Relaxed point defects in AgAu2Al3O6 (C2/m)

Each is one defect in a periodic cell, named by the atoms that it adds and removes. Nearby atoms may have rearranged, and its site needn't be the most stable one. Unless it was free, the lattice is the bulk crystal's, which may come from another functional.

Ag in place of one O atom (Ag8Al21Au14O41, charge -1), relaxed in r2SCAN:
84
Lattice="-5.8628 -4.3408 -6.1295 7.5157 -7.2347 0.013 -1.6529 -8.6817 6.1164" pbc="T T T"
O -0.848 -10.087 -4.107
O 1.703 -11.58 -3.969
O 1.659 -8.675 -3.965
O -3.37 -8.643 -3.952
O -5.819 -7.254 -3.925
O -0.868 -7.247 -3.938
O -3.375 -5.809 -3.92
Al -1.656 -11.542 -3.267
Al 0.821 -13.023 -3.069
Al 0.821 -10.141 -3.075
Al -1.674 -8.694 -3.051
Al 3.299 -8.687 -3.066
Al 0.813 -15.908 -3.007
Al 3.31 -11.581 -3.032
Al -4.205 -10.117 -3.038
Al -4.216 -7.234 -2.998
Al 0.811 -7.244 -3.024
Al -1.704 -5.837 -2.852
O -2.54 -13.012 -2.709
O -0.066 -14.459 -2.214
O -0.059 -11.578 -2.248
O -2.504 -10.161 -2.177
O -4.989 -11.588 -2.102
O 2.486 -10.126 -2.095
O -0.028 -8.724 -2.143
O 4.975 -8.648 -2.111
O 2.519 -7.274 -2.075
O 2.473 -13.02 -2.031
O -5.02 -8.688 -2.032
O -2.539 -7.276 -2.029
O -0.018 -5.824 -2.002
O -2.565 -4.332 -2.019
Au -2.229 -13.049 -0.719
Au 2.442 -10.162 -0.05
Au 5.055 -8.665 -0.072
Ag 0.002 -17.35 0.019
Au -2.474 -15.826 0.011
Ag 0.004 -14.466 0.047
Au -4.946 -14.418 0.048
Ag -7.474 -13.01 -0.001
Au -4.964 -11.607 0.02
Ag -0.012 -11.613 0.035
Au 4.996 -11.592 0.04
Au -2.477 -10.223 -0.007
Ag -0.032 -8.715 -0.008
Au -2.501 -7.28 0.045
Au 2.462 -7.209 -0.039
Au 5.036 -5.742 -0.041
Au 2.49 -15.94 0.052
Au 2.46 -13.045 0.054
Ag -0.005 -5.797 0.111
Au 2.521 -4.3 0.102
Ag 0.039 -2.863 0.099
Ag -2.479 -13.059 1.606
O 5.131 -8.691 1.938
O 2.425 -10.245 1.981
O 2.414 -7.104 1.986
O 2.508 -15.921 2.131
O 2.485 -13.062 2.146
O -5.031 -11.57 2.143
O 5.02 -11.623 2.084
O -2.495 -10.113 2.14
O -0.031 -8.673 2.137
O -2.509 -7.227 2.109
O -0.005 -5.765 2.222
O 0.024 -14.472 2.277
O 0.012 -11.591 2.279
Al 4.203 -10.159 2.881
Al 1.615 -8.675 2.919
Al -3.309 -8.676 3.041
Al 1.669 -14.487 3.101
Al 4.179 -13.02 3.079
Al 1.668 -11.573 3.09
Al -0.826 -10.13 3.108
Al -0.833 -7.222 3.104
Al -3.342 -11.541 3.216
Al -0.762 -13.023 3.302
O 3.352 -11.552 3.95
O 3.357 -14.477 4.009
O 5.812 -13.017 4.016
O 0.893 -10.082 4.04
O -1.675 -8.663 3.993
O 0.908 -13.026 4.143
O -1.677 -11.539 4.107

Ag in place of one O atom (Ag8Al21Au14O41, charge -3), loosely relaxed in r2SCAN:
84
Lattice="-5.8628 -4.3408 -6.1295 7.5157 -7.2347 0.013 -1.6529 -8.6817 6.1164" pbc="T T T"
Ag -5.795 -4.354 -6.094
O -0.835 -10.084 -4.105
O -3.378 -8.608 -4.062
O -5.865 -7.164 -4.008
O -0.878 -7.244 -3.984
O 1.689 -11.541 -3.946
O 1.649 -8.66 -3.92
O -3.409 -5.782 -3.95
O -3.417 -2.854 -3.753
Al -1.723 -11.529 -3.174
Al 0.799 -12.982 -3.074
Al -4.243 -10.095 -3.124
Al 0.792 -10.107 -3.055
Al -1.708 -8.682 -3.097
Al -4.25 -7.226 -3.057
Al 3.29 -11.547 -2.981
Al 3.277 -8.648 -2.984
Al 0.785 -7.225 -3.036
Al -1.726 -5.814 -2.972
O -2.609 -12.965 -2.423
O -0.056 -14.442 -2.276
O -5.051 -11.547 -2.28
O -2.547 -10.11 -2.311
O -0.073 -11.541 -2.239
O -5.05 -8.659 -2.226
O 2.467 -13.014 -2.054
O -0.081 -8.682 -2.144
O -2.562 -7.261 -2.1
O -0.085 -5.781 -2.106
O 2.412 -10.112 -2.005
O 4.963 -8.616 -1.97
O 2.443 -7.246 -2.023
O -2.539 -4.378 -2.017
Au -1.423 -13.383 -0.626
Ag 0.14 -17.516 0
Au -2.401 -15.865 0.003
Au -4.951 -14.431 0.044
Au -4.897 -11.688 -0.002
Au 4.984 -11.604 0.036
Au -2.414 -10.509 -0.04
Au 2.483 -10.104 0.027
Au -4.727 -9.015 0.02
Ag -0.101 -8.728 -0.015
Au 5.03 -8.631 0.031
Au -2.532 -7.329 0.001
Au 2.428 -7.2 -0.015
Ag -0.047 -5.8 -0.006
Au 5.066 -5.722 -0.012
Au 2.51 -4.285 0.031
Ag 0.009 -2.884 0.04
Ag 0.503 -14.895 0.147
Au 2.505 -13.081 0.053
Ag 0.19 -11.5 0.084
Ag -2.767 -12.876 1.367
O 5.018 -8.641 2.031
O 2.439 -7.164 1.983
O 4.96 -11.57 2.075
O 2.433 -10.173 2.067
O -0.058 -8.727 2.115
O -2.538 -7.231 2.094
O -0.055 -5.744 2.079
O 2.486 -13.032 2.166
O 2.49 -15.891 2.303
O 0.015 -14.462 2.306
O -0.002 -11.565 2.298
O -2.543 -10.1 2.298
Al 6.667 -11.545 3.05
Al 4.142 -10.096 2.951
Al 1.597 -8.642 2.994
Al -0.849 -7.208 3.035
Al 4.175 -15.89 3.113
Al 1.656 -14.469 3.135
Al -0.825 -13.026 3.144
Al 4.176 -12.993 3.071
Al 1.645 -11.56 3.119
Al -0.878 -10.122 3.116
Al -3.405 -11.493 3.254
O 5.819 -12.991 3.95
O 3.335 -11.538 3.973
O -1.668 -8.614 4.027
O 3.369 -14.409 4.058
O 0.873 -13.01 4.108
O -1.712 -11.62 4.071
O 0.853 -10.079 4.072

Ag in place of one O atom (Ag8Al21Au14O41, charge -4, atomic moments summing to 0.8 μB), loosely relaxed in r2SCAN:
84
Lattice="-5.8628 -4.3408 -6.1295 7.5157 -7.2347 0.013 -1.6529 -8.6817 6.1164" pbc="T T T"
Ag -5.785 -4.37 -6.088
O -0.828 -10.079 -4.108
O -3.378 -8.586 -4.087
O -0.889 -7.241 -3.959
O -5.871 -7.14 -4.031
O -3.412 -5.772 -3.956
O 1.688 -11.532 -3.946
O 1.642 -8.657 -3.89
O -3.423 -2.843 -3.733
Al -1.732 -11.521 -3.158
Al 0.791 -12.972 -3.084
Al -4.249 -10.082 -3.138
Al -1.714 -8.674 -3.101
Al -4.257 -7.218 -3.073
Al 3.287 -11.538 -2.982
Al 0.787 -10.098 -3.048
Al 3.269 -8.637 -2.973
Al 0.778 -7.224 -3.03
Al -1.729 -5.813 -2.98
O -2.61 -12.962 -2.397
O -2.566 -10.09 -2.359
O -0.054 -14.435 -2.306
O -5.056 -11.528 -2.295
O -5.058 -8.645 -2.273
O -0.074 -11.537 -2.249
O 2.462 -13.009 -2.066
O -0.09 -8.681 -2.135
O -2.579 -7.254 -2.105
O -0.091 -5.775 -2.102
O 2.405 -10.117 -1.994
O 2.428 -7.236 -2.006
O -2.541 -4.382 -2.026
O 4.944 -8.617 -1.944
Au -1.365 -13.435 -0.597
Au -2.358 -10.594 -0.067
Ag 0.197 -17.559 -0.009
Au -2.346 -15.879 0.006
Au -4.933 -14.444 0.045
Au 2.505 -13.092 0.041
Au -4.873 -11.737 -0.002
Au 4.975 -11.604 0.023
Au 2.477 -10.095 0.034
Au -4.671 -9.095 0.014
Ag -0.134 -8.754 -0.002
Au 5.017 -8.623 0.045
Au -2.556 -7.348 -0.003
Au 2.416 -7.203 -0.008
Ag -0.062 -5.814 -0.016
Au 5.083 -5.705 -0.01
Au 2.524 -4.28 0.021
Ag 0.007 -2.889 0.033
Ag 0.207 -11.511 0.092
Ag 0.554 -14.966 0.157
Ag -2.733 -12.876 1.372
O 5 -8.628 2.036
O 2.434 -7.176 1.982
O 4.952 -11.556 2.053
O 2.422 -10.154 2.07
O -0.064 -8.726 2.135
O -2.548 -7.235 2.092
O -0.058 -5.742 2.055
O 2.477 -13.033 2.155
O 2.483 -15.881 2.344
O 0.011 -14.456 2.32
O -0.004 -11.559 2.318
O -2.561 -10.087 2.354
Al 6.664 -11.538 3.034
Al 4.135 -10.088 2.957
Al 1.595 -8.63 3.007
Al -0.854 -7.198 3.032
Al 4.165 -15.882 3.131
Al 1.652 -14.465 3.141
Al 4.173 -12.985 3.055
Al 1.646 -11.552 3.116
Al -0.892 -10.113 3.12
Al -0.822 -13.025 3.15
Al -3.412 -11.48 3.252
O 5.813 -12.977 3.91
O 3.331 -11.536 3.938
O -1.668 -8.592 4.042
O 3.372 -14.387 4.063
O 0.882 -13.005 4.108
O -1.715 -11.63 4.076
O 0.854 -10.075 4.082

Ag in place of one Al atom (Ag8Al20Au14O42, charge -2), loosely relaxed in r2SCAN:
84
Lattice="-5.8628 -4.3408 -6.1295 7.5157 -7.2347 0.013 -1.6529 -8.6817 6.1164" pbc="T T T"
O 1.181 -11.582 -4.079
O -3.127 -6.19 -4.107
O -0.943 -10.109 -4.021
O -3.382 -8.757 -3.973
O 1.691 -8.673 -3.963
O -5.858 -7.256 -3.98
O -0.781 -7.271 -4.039
Ag -4.218 -4.341 -3.782
Al -1.688 -11.582 -3.061
Al -1.687 -8.681 -3.067
Al 0.849 -7.241 -3.057
Al -1.643 -5.798 -3.06
Al 0.786 -13.033 -3.02
Al -4.213 -10.147 -3.028
Al 0.802 -10.13 -3.016
Al 3.331 -8.67 -3.001
Al -4.212 -7.249 -3.02
O -0.08 -14.508 -2.159
O 0.019 -5.8 -2.157
O -2.539 -13.04 -2.103
O -5.028 -11.596 -2.076
O -0.096 -11.587 -2.086
O -2.533 -10.148 -2.083
O -5.035 -8.727 -2.059
O -0.053 -8.672 -2.147
O 5.047 -8.639 -2.055
O -2.496 -7.26 -2.078
O 2.519 -7.19 -2.054
O -2.292 -4.337 -2.103
O 2.373 -13.197 -2.022
O 2.393 -9.959 -2.02
Au -2.481 -4.339 -0.064
Ag 0.011 -17.368 0.01
Au -2.467 -15.933 -0.005
Au -4.981 -14.537 -0.011
Ag 0.006 -14.469 -0.001
Au -2.482 -13.03 -0.017
Au 2.481 -13.025 0.008
Ag 0 -11.574 0.029
Au -4.979 -11.52 -0.003
Au -2.465 -10.117 0.005
Au 2.484 -10.123 0.006
Ag 0.006 -8.675 -0.003
Au 5.012 -8.672 0.027
Au -2.486 -7.239 -0.006
Au 2.491 -7.23 0.037
Ag -0.004 -5.785 -0.002
Au 5.019 -5.786 0.022
Ag -0.001 -2.888 0.006
Au 2.487 -15.888 0.053
Au 2.486 -4.355 0.058
O -4.764 -11.173 2.018
O -2.468 -13.015 2.055
O 2.514 -13 2.128
O 4.987 -11.589 2.059
O -2.424 -10.072 2.086
O 2.489 -10.143 2.122
O 4.911 -8.717 2.1
O -2.501 -7.222 2.076
O 2.484 -7.249 2.141
O 2.525 -15.83 2.155
O 0.05 -14.451 2.155
O 0.046 -11.572 2.161
O 0.037 -8.67 2.151
O 0.014 -5.799 2.158
Al 4.167 -10.145 3.044
Al 1.678 -14.442 3.093
Al -0.812 -13.019 3.063
Al 4.195 -13.015 3.052
Al -3.289 -11.556 3.067
Al 1.669 -11.574 3.083
Al 6.675 -11.58 3.069
Al -0.806 -10.111 3.059
Al -3.31 -8.667 3.053
Al 1.662 -8.687 3.077
Al -0.828 -7.23 3.06
O 3.375 -14.442 4.035
O 5.827 -13.02 3.98
O 3.349 -11.578 4.017
O -1.628 -11.549 3.966
O 0.853 -10.115 4.043
O -1.659 -8.658 3.972
O 0.865 -13.007 4.07
Ag -1.65 -8.679 6.096

Al in place of one O atom (Ag7Al22Au14O41, charge +1), loosely relaxed in r2SCAN:
84
Lattice="-5.8628 -4.3408 -6.1295 7.5157 -7.2347 0.013 -1.6529 -8.6817 6.1164" pbc="T T T"
O 1.737 -11.551 -4.064
O -0.884 -10.077 -4.131
O 1.677 -8.657 -3.975
O -5.769 -7.273 -4.013
O -0.827 -7.208 -4.008
O -3.289 -5.785 -4.008
O -3.358 -8.661 -3.949
Al -1.675 -11.597 -3.202
Al 0.821 -10.142 -3.169
Al 0.89 -13.025 -3.13
Al -1.67 -8.68 -3.07
Al 3.314 -8.725 -3.059
Al 3.307 -11.618 -3.021
Al -4.179 -10.111 -3.011
Al 0.793 -7.273 -3.004
Al -4.193 -7.189 -2.994
Al -1.662 -5.779 -3.04
O -0.043 -14.456 -2.376
O -0.029 -11.597 -2.404
O -2.506 -13.037 -2.294
O -0.032 -8.733 -2.155
O 5 -8.664 -2.156
O 2.492 -13.014 -2.123
O -4.981 -11.574 -2.057
O -2.485 -10.15 -2.126
O 2.489 -10.144 -2.091
O 2.496 -7.28 -2.055
O -2.5 -7.232 -2.09
O -2.543 -4.335 -2.081
O -5.009 -8.668 -2.04
O -0.044 -5.866 -1.988
Ag 0.076 -14.881 -0.302
Ag 0.048 -11.188 -0.333
Au -2.04 -13.039 -0.095
Au 5.013 -8.672 -0.108
Au 5.021 -5.757 -0.074
Ag 0.042 -17.524 0.012
Au -2.467 -15.902 -0.02
Au -4.938 -14.431 0.045
Au -4.943 -11.619 0.024
Au -2.477 -10.161 -0.024
Au 2.496 -10.144 -0.015
Au -4.993 -8.683 0.022
Ag -0.017 -8.543 0.016
Au -2.52 -7.22 -0.02
Au 2.474 -7.221 0.02
Au -2.55 -4.382 -0.04
Ag -0.018 -5.747 0.112
Au 2.522 -4.316 0.114
Ag -0.001 -2.865 0.065
Au 2.522 -13.031 0.919
Al 0.078 -13.014 1.176
O 4.988 -8.692 1.912
O 5.01 -11.629 2.026
O 2.478 -15.932 2.117
O -4.987 -11.596 2.106
O 2.441 -10.154 2.07
O -2.483 -10.146 2.073
O -2.475 -7.243 2.064
O 2.472 -7.188 2.08
O 0.026 -8.692 2.176
O 0.045 -5.79 2.201
O -0.02 -14.381 2.328
O -2.442 -13.022 2.293
O -0.015 -11.657 2.338
Al 4.188 -10.108 2.912
Al -3.319 -8.686 2.993
Al -0.799 -4.326 3.007
Al 4.286 -13.022 3.071
Al -3.328 -11.588 3.055
Al -0.849 -10.093 3.108
Al 1.68 -8.656 3.058
Al -0.795 -7.234 3.086
Al 1.643 -14.544 3.181
Al 1.651 -11.498 3.202
Al -0.932 -13.019 3.48
O 3.337 -14.42 3.921
O 3.346 -11.623 3.925
O 5.864 -13.008 3.992
O -1.703 -8.651 3.964
O 0.921 -13.023 4.133
O -1.71 -11.482 4.105
O 0.858 -10.085 4.087
Ag -1.627 -8.724 6.076

Al in place of one O atom (Ag7Al22Au14O41, charge +3), loosely relaxed in r2SCAN:
84
Lattice="-5.8628 -4.3408 -6.1295 7.5157 -7.2347 0.013 -1.6529 -8.6817 6.1164" pbc="T T T"
O -0.844 -10.115 -4.081
O 1.735 -11.565 -4.02
O -3.329 -8.681 -3.963
O 1.692 -8.664 -3.951
O -5.771 -7.259 -4.009
O -0.809 -7.23 -4.029
O -3.28 -5.789 -4.011
Al 0.904 -13.032 -3.103
Al -1.632 -11.593 -3.122
Al 0.851 -10.152 -3.112
Al -6.615 -8.674 -3.103
Al -1.65 -8.697 -3.06
Al -1.644 -5.796 -3.069
Al -4.158 -10.119 -3.005
Al 3.33 -8.727 -3.033
Al 0.799 -7.301 -3.004
Al -4.163 -7.216 -3.019
Al -4.174 -4.369 -3.042
O -0.002 -14.473 -2.276
O 0.011 -11.614 -2.273
O -2.445 -13.053 -2.102
O 2.55 -13.023 -2.113
O -2.468 -10.147 -2.096
O 2.522 -10.148 -2.064
O -0.02 -8.731 -2.129
O 5.022 -8.658 -2.124
O -2.468 -7.232 -2.095
O 0 -5.824 -2.091
O -2.458 -4.332 -2.12
O -4.966 -11.577 -2.039
O -4.982 -8.672 -2.044
O 2.468 -7.279 -2.018
Ag -0.064 -14.902 -0.228
Ag -0.05 -11.135 -0.24
Au 5.032 -8.68 -0.052
Ag 0.047 -17.545 0.037
Au -2.523 -15.98 -0.015
Au 2.497 -15.902 0.045
Au -2.318 -13.039 0.011
Au -4.958 -11.598 0.033
Au -2.519 -10.094 -0.016
Au 2.503 -10.135 0.029
Ag 0.007 -8.502 0.031
Au -2.484 -7.206 -0.02
Au 5.027 -5.789 -0.04
Au -2.472 -4.344 -0.044
Ag 0.023 -2.871 0.024
Ag 0.021 -0.049 -0.019
Au -4.978 -14.452 0.054
Au 2.499 -7.238 0.077
Ag 0.018 -5.728 0.061
Au 2.519 -4.345 0.083
Au 2.618 -13.011 0.241
Al 0.476 -13.013 1.137
O 5.028 -11.617 2.044
O 5.013 -8.693 2.002
O 2.477 -15.907 2.147
O -2.414 -13.017 2.107
O -4.973 -11.586 2.109
O -2.482 -10.12 2.063
O -2.479 -7.215 2.061
O 0.071 -14.37 2.201
O 0.072 -11.65 2.202
O 2.49 -10.129 2.151
O 0.053 -8.689 2.181
O 2.531 -7.235 2.15
O 0.074 -5.799 2.182
Al -3.312 -11.563 3.035
Al 4.23 -10.122 2.967
Al -3.313 -8.668 3.005
Al 4.363 -13.019 3.106
Al -0.85 -10.063 3.092
Al 1.701 -8.649 3.108
Al -0.769 -7.231 3.087
Al 1.65 -14.601 3.261
Al -0.886 -13.016 3.327
Al 1.668 -11.438 3.263
O 3.346 -14.388 3.916
O 3.36 -11.653 3.926
O 5.917 -13.008 4.016
O -1.664 -11.52 4.006
O -1.697 -8.639 3.967
O 0.94 -13.016 4.052
O 0.828 -10.082 4.103

Al in place of one O atom (Ag7Al22Au14O41, charge -1), loosely relaxed in r2SCAN:
84
Lattice="-5.8628 -4.3408 -6.1295 7.5157 -7.2347 0.013 -1.6529 -8.6817 6.1164" pbc="T T T"
Ag 1.728 -11.455 -5.932
O -3.396 -8.641 -4.27
O -0.803 -7.197 -4.185
O -0.784 -10.131 -4.087
O -5.932 -7.158 -4.101
O -3.38 -5.66 -4.133
O 1.645 -11.5 -3.897
O 1.722 -8.66 -3.933
Al -1.699 -8.653 -3.256
Al -4.236 -10.111 -3.246
Al -4.243 -7.181 -3.236
Al -1.696 -5.768 -3.204
Al -1.694 -11.544 -3.112
Al 0.784 -7.235 -3.095
Al 0.847 -12.996 -2.998
Al 3.279 -11.594 -2.993
Al 0.804 -10.088 -3.022
Al 3.29 -8.699 -2.926
O -2.565 -10.089 -2.483
O -2.543 -7.217 -2.467
O -5.027 -8.69 -2.438
O -0.038 -14.47 -2.18
O 2.508 -13.051 -2.172
O -0.083 -8.644 -2.234
O -0.079 -5.773 -2.223
O -2.544 -12.976 -2.122
O -5.003 -11.494 -2.076
O -0.067 -11.539 -2.123
O -2.535 -4.373 -2.121
O 2.467 -10.137 -1.997
O 2.423 -7.225 -2.025
O 4.924 -8.778 -1.827
Au 2.544 -15.3 -0.36
Au -2.412 -10.009 -0.307
Au -2.357 -7.187 -0.278
Au -2.454 -15.84 -0.116
Ag -0.014 -5.769 -0.085
Au 2.467 -4.294 -0.147
Ag 0.15 -17.18 0.023
Au -5.019 -14.381 -0.046
Ag 0.018 -14.354 -0.01
Au -2.499 -12.903 -0.039
Ag -0.01 -11.529 0.011
Au -4.953 -11.373 0.047
Ag -0.022 -8.666 0.026
Au 2.428 -7.252 0.012
Au -2.56 -4.42 -0.035
Ag -0.033 -2.857 -0.04
Au 2.452 -10.181 0.064
Au 5.036 -5.709 0.053
Au 4.981 -8.721 0.171
Au 2.51 -13.106 1.177
Al -3.452 -8.693 1.353
O -2.533 -12.947 2.047
O 2.43 -7.296 2.042
O -0.077 -5.87 2.036
O 5.007 -11.567 2.054
O 2.48 -10.049 2.133
O -0.002 -14.486 2.159
O -5.005 -11.508 2.188
O -0.068 -11.503 2.15
O 4.99 -8.647 2.163
O -0.06 -8.671 2.264
O -2.608 -7.39 2.381
O 2.623 -15.977 2.48
O -2.655 -9.963 2.46
Al -0.833 -4.322 2.947
Al -0.855 -13.009 3.011
Al 1.629 -11.516 3.003
Al 1.612 -14.522 3.13
Al 4.229 -13.007 3.116
Al -3.357 -11.564 3.131
Al -0.88 -10.095 3.138
Al 4.179 -10.099 3.063
Al 1.615 -8.64 3.098
Al -0.847 -7.225 3.135
Al 4.168 -15.92 3.749
O 0.862 -12.993 3.929
O 3.327 -11.561 3.94
O 5.858 -12.963 3.982
O -1.686 -11.609 3.99
O 0.846 -10.123 4.044
O 3.26 -14.331 4.153
O -1.603 -8.649 4.251

Al in place of one O atom (Ag7Al22Au14O41, charge -3), loosely relaxed in r2SCAN:
84
Lattice="-5.8628 -4.3408 -6.1295 7.5157 -7.2347 0.013 -1.6529 -8.6817 6.1164" pbc="T T T"
Ag 1.652 -11.552 -6.094
O -3.372 -8.781 -4.174
O -3.368 -5.747 -4.244
O -5.94 -7.259 -4.143
O -0.755 -7.245 -4.086
O 1.619 -11.479 -4.028
O -0.847 -10.126 -3.965
O 1.685 -8.622 -3.884
Al -4.236 -7.244 -3.264
Al -1.685 -5.776 -3.21
Al -4.194 -4.335 -3.176
Al 0.843 -13.01 -3.119
Al -4.235 -10.134 -3.11
Al -1.696 -8.679 -3.136
Al -1.677 -11.561 -3.034
Al 0.83 -10.099 -3.02
Al 3.324 -8.679 -2.968
Al 0.816 -7.214 -3.007
O -2.558 -7.226 -2.517
O 2.529 -13.033 -2.398
O -2.512 -4.352 -2.394
O -5.006 -8.679 -2.346
O 0.02 -14.397 -2.154
O -0.022 -11.562 -2.159
O -2.551 -10.111 -2.185
O -0.061 -5.763 -2.211
O -2.502 -13.001 -2.105
O -4.993 -11.598 -2.066
O 2.508 -10.13 -2.133
O -0.065 -8.661 -2.139
O 5.034 -8.806 -1.995
O 2.428 -7.241 -1.933
Au -2.36 -7.237 -0.313
Au 2.599 -15.503 -0.114
Au -5.054 -14.453 -0.112
Au -2.485 -12.968 -0.06
Au 2.153 -12.758 -0.115
Au 2.458 -4.363 -0.063
Ag -0.111 -2.974 -0.094
Au -2.469 -15.887 0.031
Ag 0.012 -14.403 0.039
Au 4.778 -11.8 -0.024
Au -5.005 -11.466 -0.007
Ag -0.158 -11.431 0.002
Au 2.474 -10.111 0.036
Au -2.596 -9.959 0
Ag -0.023 -8.637 0.032
Ag -0.106 -5.761 -0.007
Au 5 -8.791 0.056
Au 2.445 -7.253 0.101
Ag 0.157 -17.22 0.163
Au 5.036 -5.815 0.167
Al 3.587 -13.825 1.383
O -2.433 -13.012 1.969
O -5.022 -11.473 2.048
O 4.982 -8.673 2.105
O 2.488 -7.274 2.147
O 0.08 -14.495 2.236
O 0.043 -11.581 2.156
O -2.519 -10.118 2.162
O 2.533 -10.134 2.224
O 0 -8.699 2.195
O -0.058 -5.892 2.168
O 4.982 -11.66 2.416
O 2.549 -15.916 2.479
O -2.61 -7.211 2.468
Al -0.81 -13.048 3.017
Al -3.322 -11.604 2.998
Al 1.682 -11.571 3.072
Al -0.838 -10.161 3.059
Al 4.228 -10.138 3.106
Al 1.659 -8.699 3.093
Al -0.835 -7.262 3.138
Al -0.821 -4.346 3.052
Al 1.675 -14.518 3.249
Al 4.188 -15.982 3.274
Al 4.285 -12.975 3.561
O -1.668 -11.637 3.927
O 0.886 -13.001 4.008
O 0.831 -10.143 4.011
O 3.276 -11.543 4.136
O -1.638 -8.757 4.058
O 5.978 -13.039 4.214
O 3.329 -14.429 4.295

Al in place of one O atom (Ag7Al22Au14O41, charge +2, atomic moments summing to 0.8 μB), loosely relaxed in r2SCAN:
84
Lattice="-5.8628 -4.3408 -6.1295 7.5157 -7.2347 0.013 -1.6529 -8.6817 6.1164" pbc="T T T"
O -0.852 -10.097 -4.103
O 1.743 -11.555 -4.036
O -3.335 -8.672 -3.958
O 1.697 -8.661 -3.963
O -5.762 -7.264 -4.009
O -0.81 -7.22 -4.027
O -3.279 -5.787 -4.013
Al -1.638 -11.593 -3.154
Al 0.918 -13.027 -3.094
Al 0.847 -10.143 -3.138
Al -1.65 -8.686 -3.067
Al -1.647 -5.791 -3.064
Al -4.156 -10.116 -3.009
Al 3.332 -8.72 -3.042
Al 0.812 -7.278 -3.015
Al -4.173 -7.197 -2.996
Al -4.185 -4.382 -3.025
O -0.007 -14.464 -2.315
O 0.003 -11.602 -2.327
O -2.451 -13.044 -2.163
O 2.53 -13.018 -2.103
O -2.465 -10.145 -2.109
O 2.517 -10.142 -2.07
O -0.014 -8.722 -2.143
O 5.022 -8.661 -2.136
O -2.474 -7.23 -2.096
O -0.017 -5.833 -2.055
O -2.478 -4.335 -2.11
O -4.961 -11.579 -2.045
O -4.986 -8.672 -2.04
O 2.497 -7.262 -2.046
Ag -0.012 -14.944 -0.269
Ag -0.004 -11.105 -0.289
Au 5.031 -8.679 -0.071
Au 5.033 -5.782 -0.057
Ag 0.056 -17.565 0.024
Au -2.497 -15.953 -0.024
Au 2.512 -15.899 0.037
Au -4.952 -14.449 0.041
Au -2.229 -13.035 0.001
Au -4.944 -11.61 0.032
Au -2.499 -10.112 -0.019
Au 2.501 -10.147 0.01
Ag 0.008 -8.49 0.027
Au -2.494 -7.209 -0.022
Au 2.501 -7.228 0.046
Au -2.494 -4.361 -0.048
Ag 0.021 -2.87 0.042
Ag 0.012 -5.724 0.08
Au 2.524 -4.335 0.092
Au 2.625 -13.01 0.799
Al 0.245 -13.012 1.096
O 5.04 -11.616 2.036
O 5.01 -8.691 1.969
O 2.493 -15.923 2.126
O -4.974 -11.589 2.111
O -2.474 -10.133 2.066
O 2.491 -10.127 2.114
O -2.457 -7.236 2.063
O 2.52 -7.221 2.123
O 0.025 -14.378 2.243
O -2.422 -13.018 2.163
O 0.056 -8.691 2.181
O 0.073 -5.798 2.192
O 0.028 -11.653 2.25
Al -3.313 -11.573 3.04
Al 4.227 -10.114 2.951
Al -3.303 -8.678 3.004
Al -0.763 -4.331 3.016
Al 4.329 -13.023 3.082
Al -0.832 -10.086 3.092
Al 1.707 -8.657 3.095
Al -0.77 -7.236 3.087
Al 1.664 -14.557 3.186
Al 1.679 -11.486 3.193
Al -0.884 -13.017 3.393
O 3.355 -14.41 3.92
O 3.366 -11.636 3.928
O 5.899 -13.011 4.002
O -1.68 -11.513 4.045
O -1.683 -8.655 3.967
O 0.937 -13.021 4.081
O 0.86 -10.102 4.084
Ag -1.619 -8.742 6.092

Al in place of one Ag atom (Ag6Al22Au14O42, charge +2), relaxed in r2SCAN:
84
Lattice="-5.8628 -4.3408 -6.1295 7.5157 -7.2347 0.013 -1.6529 -8.6817 6.1164" pbc="T T T"
O 1.678 -11.569 -4.261
O -0.854 -10.118 -4.081
O -0.866 -7.222 -4.068
O -3.356 -8.676 -4.01
O 1.671 -8.669 -3.988
O -5.838 -7.239 -4.003
O -3.369 -5.775 -4.038
Al 0.812 -13.044 -3.097
Al -1.666 -11.572 -3.091
Al 0.807 -10.096 -3.091
Al -1.674 -8.663 -3.073
Al -4.201 -7.227 -3.054
Al 0.816 -7.223 -3.057
Al -1.664 -5.779 -3.082
Al -4.189 -4.335 -3.09
Al -4.191 -10.115 -3.042
Al 3.306 -8.678 -3.046
O -0.034 -14.468 -2.171
O 0.023 -11.573 -2.238
O -0.034 -8.674 -2.158
O -0.031 -5.78 -2.153
O -2.498 -13.019 -2.129
O 2.473 -12.975 -2.135
O 2.478 -10.161 -2.132
O -2.496 -10.129 -2.113
O -5.011 -8.664 -2.067
O 5.008 -8.69 -2.092
O -2.52 -7.213 -2.117
O 2.504 -7.249 -2.054
O -2.515 -4.333 -2.135
O -5.013 -11.568 -2.046
Ag -0.004 -17.346 -0.001
Au -2.509 -15.899 -0.032
Au 2.497 -15.903 0.033
Au -5.089 -14.45 0.007
Ag -0.003 -14.46 -0.009
Au -2.487 -13.009 -0.034
Au 2.481 -13.014 -0.007
Au -5.081 -11.575 0.015
Ag 0.005 -11.571 -0.036
Au -2.485 -10.119 0.003
Au 2.483 -10.134 -0.007
Ag -0.006 -8.683 0.03
Au 5.079 -8.674 -0.019
Au -2.482 -7.243 0.003
Au 2.486 -7.245 0.03
Ag 0.001 -5.795 0.005
Au 5.086 -5.808 -0.013
Au -2.496 -4.353 -0.037
Au 2.508 -4.356 0.027
Ag 0.003 -2.909 -0.004
O -2.506 -13.006 2.049
O 5.012 -8.687 2.041
O 2.513 -15.923 2.131
O 0.03 -14.474 2.148
O 2.518 -13.042 2.113
O -5.01 -11.566 2.088
O 5.009 -11.591 2.063
O -2.48 -10.094 2.128
O 2.493 -10.125 2.109
O -2.475 -7.28 2.131
O 2.496 -7.234 2.124
O 0.032 -11.58 2.153
O -0.026 -8.682 2.233
O 0.031 -5.787 2.166
Al -3.309 -11.578 3.042
Al 4.189 -10.139 3.038
Al 4.187 -15.921 3.087
Al 1.662 -14.476 3.078
Al -0.818 -13.031 3.053
Al 4.2 -13.028 3.05
Al 1.672 -11.592 3.068
Al -0.81 -10.159 3.086
Al 1.664 -8.683 3.085
Al -0.814 -7.211 3.093
Al -0.828 -4.339 3.056
O 3.367 -14.48 4.033
O 5.836 -13.016 3.999
O -1.673 -11.586 3.983
O 3.354 -11.579 4.006
O 0.864 -13.033 4.063
O 0.852 -10.137 4.076
O -1.68 -8.686 4.257
Al -1.654 -8.68 6.114
